Relaxed surfaces of La2CSe (R-3m)

Miller indices refer to the conventional cell with roughly a = 4.0 Å, c = 20.5 Å. A slab's termination, or an adsorbate's site, needn't be the most stable one. Unless it was free, the lattice is the bulk crystal's, which may come from another functional.

A (10-14) slab (3 C, 6 La and 3 Se atoms), relaxed in r2SCAN with the first 4 atoms held:
12
Lattice="4.0431 0 0 0 8.4404 0 0 0 21.8048" pbc="T T F"
La 2.022 6.579 10.737
C 0 0 10.902
Se 0 4.22 10.902
La 2.022 1.861 11.068
Se 2.022 2.277 7.819
La 0 4.719 7.932
La 0 8.353 8.226
C 2.022 6.426 8.294
C 2.022 2.014 13.511
La 0 0.087 13.579
La 0 3.721 13.872
Se 2.022 6.164 13.986

A (10-14) slab (3 C, 6 La and 3 Se atoms), relaxed in r2SCAN with the first 7 atoms held:
12
Lattice="4.0431 0 0 0 8.4404 0 0 0 21.8048" pbc="T T F"
Se 2.022 2.277 6.569
La 0 4.719 6.682
C 2.022 6.426 7.044
La 0 8.353 6.976
La 2.022 6.579 9.487
C 0 0 9.652
Se 0 4.22 9.652
La 2.022 1.891 9.711
C 2.022 2.038 12.177
La 0 0.123 12.272
La 0 3.726 12.586
Se 2.022 6.179 12.704

A (10-14) slab with H added as an adsorbate (6 C, 1 H, 12 La and 6 Se atoms), relaxed in r2SCAN with the first 14 atoms held:
25
Lattice="8.0863 0 0 0 8.4404 0 0 0 21.8048" pbc="T T F"
Se 2.022 2.277 6.569
Se 6.065 2.277 6.569
La 0 4.719 6.682
La 4.043 4.719 6.682
C 2.022 6.426 7.044
C 6.065 6.426 7.044
La 0 8.353 6.976
La 4.043 8.353 6.976
La 2.022 6.579 9.487
La 6.065 6.579 9.487
C 0 0 9.652
C 4.043 0 9.652
Se 0 4.22 9.652
Se 4.043 4.22 9.652
La 2.021 1.891 9.716
La 6.065 1.904 9.675
La 4.07 0.073 12.18
La 8.058 0.071 12.179
C 2.026 1.989 12.209
C 6.063 2.142 12.175
La 4.127 3.799 12.546
La 7.996 3.8 12.547
Se 2.019 6.184 12.729
Se 6.064 6.178 12.739
H 2.046 2.02 13.35

A (10-14) slab (6 C, 12 La and 6 Se atoms), relaxed in r2SCAN with the first 14 atoms held:
24
Lattice="8.0863 0 0 0 8.4404 0 0 0 21.8048" pbc="T T F"
Se 2.022 2.277 6.569
Se 6.065 2.277 6.569
La 0 4.719 6.682
La 4.043 4.719 6.682
C 2.022 6.426 7.044
C 6.065 6.426 7.044
La 0 8.353 6.976
La 4.043 8.353 6.976
La 2.022 6.579 9.487
La 6.065 6.579 9.487
C 0 0 9.652
C 4.043 0 9.652
Se 0 4.22 9.652
Se 4.043 4.22 9.652
La 2.022 1.885 9.707
La 6.065 1.891 9.716
C 2.024 1.933 12.167
C 6.066 2.146 12.185
La 0.03 0.12 12.271
La 4.012 0.12 12.271
La 4.074 3.724 12.585
La 8.056 3.726 12.586
Se 2.026 6.185 12.698
Se 6.068 6.176 12.702
